Relaxed structures: P63/mmc WS2(0001) on P-3m1 Pr2O2S(0001)

12 cells of WS2(0001) on 7 of Pr2O2S(0001), with [01-10] along [5-4-10]; the film is strained by −3.6% and −3.6% in the plane and +2.4% along its normal. The learned potential PET-MAD placed the film on the substrate, for up to three pairs of terminations. DFT then relaxed up to 6 Å on each side of the interface, with the rest of the substrate held and the rest of the film rigid, and the same atoms of each slab alone.

The interface (42 O, 42 Pr, 117 S and 48 W atoms), relaxed in r2SCAN+rVV10:
249
Lattice="-1.9985 10.3843 0 -7.9938 -6.9228 0 0 0 57.6" pbc="T T F"
O -7.999 -4.619 6.892
O -6 -1.157 6.892
O -2.003 -1.157 6.892
O -7.999 2.304 6.892
O -4.002 2.304 6.892
O -6 5.766 6.892
O -2.003 5.766 6.892
Pr -7.999 -2.31 7.477
Pr -4.002 -2.31 7.477
Pr -6.001 1.151 7.477
Pr -2.004 1.151 7.477
Pr -7.999 4.613 7.477
Pr -4.003 4.613 7.477
Pr -2.004 8.074 7.477
S -6 -3.46 9.46
S -7.998 0.001 9.46
S -4.002 0.001 9.46
S -0.005 0.001 9.46
S -6 3.462 9.46
S -2.003 3.462 9.46
S -4.002 6.924 9.46
Pr -8 -4.618 11.428
Pr -6.002 -1.156 11.428
Pr -2.005 -1.156 11.428
Pr -8 2.305 11.428
Pr -4.003 2.305 11.428
Pr -6.002 5.766 11.428
Pr -2.005 5.766 11.428
O -7.994 -2.308 12.08
O -3.997 -2.308 12.08
O -5.995 1.154 12.08
O -1.998 1.154 12.08
O -7.994 4.615 12.08
O -3.997 4.615 12.08
O -1.998 8.077 12.08
O -7.994 -4.615 13.854
O -5.995 -1.154 13.854
O -1.998 -1.154 13.854
O -7.994 2.308 13.854
O -3.997 2.308 13.854
O -5.995 5.769 13.854
O -1.998 5.769 13.854
Pr -7.994 -2.308 14.477
Pr -3.997 -2.308 14.477
Pr -5.995 1.154 14.477
Pr -1.998 1.154 14.477
Pr -7.994 4.615 14.477
Pr -3.997 4.615 14.477
Pr -1.998 8.077 14.477
S -5.995 -3.461 16.399
S -7.994 0 16.399
S -3.997 0 16.399
S 0 0 16.399
S -5.995 3.461 16.399
S -1.998 3.461 16.399
S -3.997 6.923 16.399
Pr -7.994 -4.615 18.321
Pr -5.995 -1.154 18.321
Pr -1.998 -1.154 18.321
Pr -7.994 2.308 18.321
Pr -3.997 2.308 18.321
Pr -5.995 5.769 18.321
Pr -1.998 5.769 18.321
O -7.994 -2.308 18.945
O -3.997 -2.308 18.945
O -5.995 1.154 18.945
O -1.998 1.154 18.945
O -7.994 4.615 18.945
O -3.997 4.615 18.945
O -1.998 8.077 18.945
O -7.994 -4.615 20.718
O -5.995 -1.154 20.718
O -1.998 -1.154 20.718
O -7.994 2.308 20.718
O -3.997 2.308 20.718
O -5.995 5.769 20.718
O -1.998 5.769 20.718
Pr -7.994 -2.308 21.342
Pr -3.997 -2.307 21.342
Pr -5.996 1.154 21.342
Pr -1.998 1.154 21.343
Pr -7.995 4.615 21.342
Pr -3.997 4.615 21.342
Pr -1.999 8.077 21.342
S -5.996 -3.462 23.266
S -7.996 0 23.267
S -3.995 0.003 23.265
S -0.001 0.001 23.268
S -6 3.462 23.266
S -1.997 3.46 23.266
S -3.995 6.926 23.267
Pr -7.993 -4.613 25.201
Pr -5.995 -1.148 25.2
Pr -1.999 -1.145 25.195
Pr -7.998 2.304 25.202
Pr -4.004 2.305 25.192
Pr -6.001 5.773 25.178
Pr -1.99 5.768 25.188
O -7.988 -2.309 25.777
O -3.994 -2.293 25.763
O -6.004 1.152 25.775
O -2.002 1.158 25.779
O -8.002 4.621 25.777
O -4.002 4.611 25.751
O -1.991 8.077 25.781
S -7.96 -6.606 28.62
S -6.947 -3.726 28.621
S -8.981 -1.403 28.628
S -5.955 -0.84 28.602
S -2.962 -0.263 28.622
S -7.965 1.48 28.611
S -4.947 2.076 28.625
S -1.967 2.65 28.631
S -6.935 4.363 28.648
S -3.949 -3.165 28.657
S -3.964 4.95 28.681
S -2.987 7.806 28.652
W -8.292 -4.87 30.226
W -7.296 -1.986 30.213
W -4.295 -1.416 30.227
W -1.297 -0.835 30.237
W -9.295 0.327 30.234
W -6.289 0.901 30.206
W -3.29 1.476 30.228
W -8.288 3.208 30.228
W -5.294 -4.299 30.253
W -5.287 3.784 30.267
W -2.297 4.365 30.261
W -4.297 6.667 30.286
S -7.956 -6.599 31.833
S -6.971 -3.709 31.834
S -8.944 -1.4 31.841
S -5.967 -0.828 31.815
S -2.966 -0.257 31.834
S -7.946 1.476 31.825
S -4.96 2.032 31.838
S -1.958 2.619 31.843
S -3.978 -3.13 31.865
S -6.968 4.353 31.857
S -3.956 4.93 31.884
S -2.95 7.834 31.861
S -8.29 -4.865 34.979
S -5.292 -4.288 34.979
S -7.291 -1.981 34.979
S -4.293 -1.404 34.979
S -1.295 -0.827 34.979
S -9.289 0.327 34.979
S -6.291 0.904 34.979
S -3.294 1.481 34.979
S -8.29 3.211 34.979
S -5.292 3.788 34.979
S -2.294 4.365 34.979
S -4.293 6.673 34.979
W -7.957 -6.596 36.58
W -6.958 -3.711 36.58
W -3.961 -3.135 36.58
W -8.957 -1.404 36.58
W -5.959 -0.827 36.58
W -2.961 -0.25 36.58
W -7.957 1.481 36.58
W -4.96 2.057 36.58
W -1.962 2.634 36.58
W -6.958 4.365 36.58
W -3.961 4.942 36.58
W -2.961 7.827 36.58
S -8.29 -4.865 38.182
S -5.292 -4.288 38.182
S -7.29 -1.98 38.182
S -4.293 -1.403 38.182
S -1.295 -0.827 38.182
S -9.289 0.327 38.182
S -6.291 0.904 38.182
S -3.293 1.481 38.182
S -8.29 3.212 38.182
S -5.292 3.789 38.182
S -2.294 4.366 38.182
S -4.293 6.673 38.182
S -7.957 -6.595 41.341
S -6.958 -3.711 41.341
S -3.96 -3.134 41.341
S -8.957 -1.403 41.341
S -5.959 -0.826 41.341
S -2.961 -0.249 41.341
S -7.957 1.481 41.341
S -4.96 2.058 41.341
S -1.962 2.635 41.341
S -6.958 4.366 41.341
S -3.96 4.943 41.341
S -2.961 7.827 41.341
W -8.29 -4.864 42.942
W -5.292 -4.287 42.942
W -7.291 -1.98 42.942
W -4.293 -1.403 42.942
W -1.295 -0.826 42.942
W -9.289 0.328 42.942
W -6.292 0.905 42.942
W -3.294 1.482 42.942
W -8.29 3.212 42.942
W -5.292 3.789 42.942
W -2.295 4.366 42.942
W -4.293 6.674 42.942
S -7.957 -6.595 44.543
S -6.957 -3.711 44.543
S -3.96 -3.134 44.543
S -8.956 -1.403 44.543
S -5.958 -0.826 44.543
S -2.961 -0.249 44.543
S -7.957 1.481 44.543
S -4.959 2.058 44.543
S -1.961 2.635 44.543
S -6.957 4.366 44.543
S -3.96 4.943 44.543
S -2.961 7.827 44.543
S -8.3 -4.874 47.611
S -5.302 -4.297 47.611
S -7.3 -1.989 47.611
S -4.303 -1.412 47.611
S -1.305 -0.835 47.611
S -9.299 0.319 47.611
S -6.301 0.895 47.611
S -3.303 1.472 47.611
S -8.3 3.203 47.611
S -5.302 3.78 47.611
S -2.304 4.357 47.611
S -4.303 6.665 47.611
W -7.968 -6.605 49.213
W -6.968 -3.72 49.213
W -3.971 -3.143 49.213
W -8.967 -1.413 49.213
W -5.969 -0.836 49.213
W -2.971 -0.259 49.213
W -7.968 1.472 49.213
W -4.97 2.049 49.213
W -1.972 2.626 49.213
W -6.968 4.356 49.213
W -3.971 4.933 49.213
W -2.971 7.818 49.213
S -8.298 -4.873 50.816
S -5.3 -4.297 50.816
S -7.299 -1.989 50.816
S -4.301 -1.412 50.816
S -1.303 -0.835 50.816
S -9.297 0.319 50.816
S -6.3 0.895 50.816
S -3.302 1.472 50.816
S -8.298 3.203 50.816
S -5.3 3.78 50.816
S -2.303 4.357 50.816
S -4.301 6.665 50.816

The strained slab of P63/mmc WS2(0001) alone (96 S and 48 W atoms), relaxed in r2SCAN+rVV10:
144
Lattice="-1.9985 10.3843 0 -7.9938 -6.9228 0 0 0 35.84" pbc="T T F"
S -7.946 -6.599 6.865
S -6.946 -3.715 6.865
S -3.948 -3.137 6.865
S -8.944 -1.407 6.865
S -5.947 -0.831 6.864
S -2.949 -0.254 6.865
S -7.945 1.478 6.865
S -4.948 2.054 6.865
S -1.95 2.631 6.864
S -6.947 4.362 6.865
S -3.949 4.939 6.865
S -2.95 7.824 6.865
W -8.28 -4.869 8.468
W -5.282 -4.292 8.468
W -7.28 -1.985 8.468
W -4.283 -1.408 8.468
W -1.285 -0.831 8.468
W -9.279 0.323 8.468
W -6.281 0.9 8.468
W -3.284 1.477 8.468
W -8.28 3.208 8.468
W -5.282 3.785 8.468
W -2.284 4.361 8.468
W -4.283 6.669 8.468
S -7.947 -6.599 10.071
S -6.948 -3.714 10.07
S -3.95 -3.138 10.07
S -8.946 -1.407 10.07
S -5.949 -0.83 10.07
S -2.951 -0.253 10.07
S -7.947 1.477 10.07
S -4.949 2.055 10.07
S -1.952 2.631 10.071
S -6.948 4.362 10.07
S -3.95 4.939 10.07
S -2.951 7.824 10.07
S -8.289 -4.879 13.139
S -5.292 -4.302 13.139
S -7.29 -1.995 13.139
S -4.292 -1.418 13.139
S -1.295 -0.841 13.139
S -9.289 0.313 13.139
S -6.291 0.89 13.139
S -3.293 1.467 13.139
S -8.289 3.198 13.139
S -5.292 3.774 13.139
S -2.294 4.351 13.139
S -4.292 6.659 13.139
W -7.957 -6.61 14.74
W -6.958 -3.725 14.74
W -3.96 -3.148 14.74
W -8.956 -1.418 14.74
W -5.958 -0.841 14.74
W -2.961 -0.264 14.74
W -7.957 1.467 14.74
W -4.959 2.044 14.74
W -1.962 2.621 14.74
W -6.958 4.351 14.74
W -3.96 4.928 14.74
W -2.961 7.813 14.74
S -8.289 -4.878 16.342
S -5.291 -4.302 16.342
S -7.29 -1.994 16.342
S -4.292 -1.417 16.342
S -1.295 -0.84 16.342
S -9.288 0.314 16.342
S -6.291 0.89 16.342
S -3.293 1.467 16.342
S -8.289 3.198 16.342
S -5.291 3.775 16.342
S -2.294 4.352 16.342
S -4.292 6.66 16.342
S -7.957 -6.609 19.501
S -6.958 -3.724 19.501
S -3.96 -3.148 19.501
S -8.956 -1.417 19.501
S -5.958 -0.84 19.501
S -2.961 -0.263 19.501
S -7.957 1.468 19.501
S -4.959 2.045 19.501
S -1.962 2.622 19.501
S -6.958 4.352 19.501
S -3.96 4.929 19.501
S -2.961 7.814 19.501
W -8.29 -4.878 21.101
W -5.292 -4.301 21.101
W -7.29 -1.994 21.101
W -4.293 -1.417 21.101
W -1.295 -0.84 21.101
W -9.289 0.314 21.101
W -6.291 0.891 21.101
W -3.293 1.468 21.101
W -8.29 3.199 21.101
W -5.292 3.776 21.101
W -2.294 4.352 21.101
W -4.293 6.66 21.101
S -7.956 -6.609 22.702
S -6.957 -3.724 22.702
S -3.959 -3.148 22.702
S -8.955 -1.417 22.702
S -5.958 -0.84 22.702
S -2.96 -0.263 22.702
S -7.956 1.468 22.702
S -4.958 2.045 22.702
S -1.961 2.621 22.702
S -6.957 4.352 22.702
S -3.959 4.929 22.702
S -2.96 7.814 22.702
S -8.299 -4.887 25.77
S -5.301 -4.31 25.77
S -7.3 -2.003 25.77
S -4.302 -1.426 25.77
S -1.304 -0.849 25.77
S -9.298 0.305 25.77
S -6.301 0.882 25.77
S -3.303 1.459 25.77
S -8.299 3.189 25.77
S -5.301 3.766 25.77
S -2.304 4.343 25.77
S -4.302 6.651 25.77
W -7.967 -6.619 27.373
W -6.968 -3.734 27.373
W -3.97 -3.157 27.373
W -8.966 -1.426 27.373
W -5.969 -0.849 27.373
W -2.971 -0.273 27.373
W -7.967 1.458 27.373
W -4.969 2.035 27.373
W -1.972 2.612 27.373
W -6.968 4.343 27.373
W -3.97 4.92 27.373
W -2.971 7.804 27.373
S -8.297 -4.887 28.976
S -5.3 -4.31 28.976
S -7.298 -2.003 28.976
S -4.301 -1.426 28.976
S -1.303 -0.849 28.976
S -9.297 0.305 28.976
S -6.299 0.882 28.976
S -3.301 1.459 28.976
S -8.297 3.189 28.976
S -5.3 3.766 28.976
S -2.302 4.343 28.976
S -4.301 6.651 28.976
